Relaxed surfaces of ReMoO6 (Fm-3m)

Miller indices refer to the conventional cell with roughly a = 7.5 Å. A slab's termination, or an adsorbate's site, needn't be the most stable one. Unless it was free, the lattice is the bulk crystal's, which may come from another functional.

A (100) slab with H added as an adsorbate (HMo2O12Re2), relaxed in r2SCAN with the first 9 atoms held:
17
Lattice="5.3267 0 0 0 5.3267 0 0 0 22.1504" pbc="T T F"
O 0 0 5.76
Mo 0 0 7.417
O 1.375 1.375 7.737
O 3.952 1.375 7.737
O 1.375 3.952 7.737
O 3.952 3.952 7.737
Re 2.663 2.663 8.142
O 0 0 9.807
O 2.663 2.663 9.843
Re 0.006 5.32 11.522
O 1.308 4.019 11.85
O 1.306 1.295 11.856
O 4.029 1.298 11.863
O 4.032 4.021 11.856
Mo 2.666 2.661 12.015
O 2.652 2.675 13.901
H 3.265 2.062 14.324
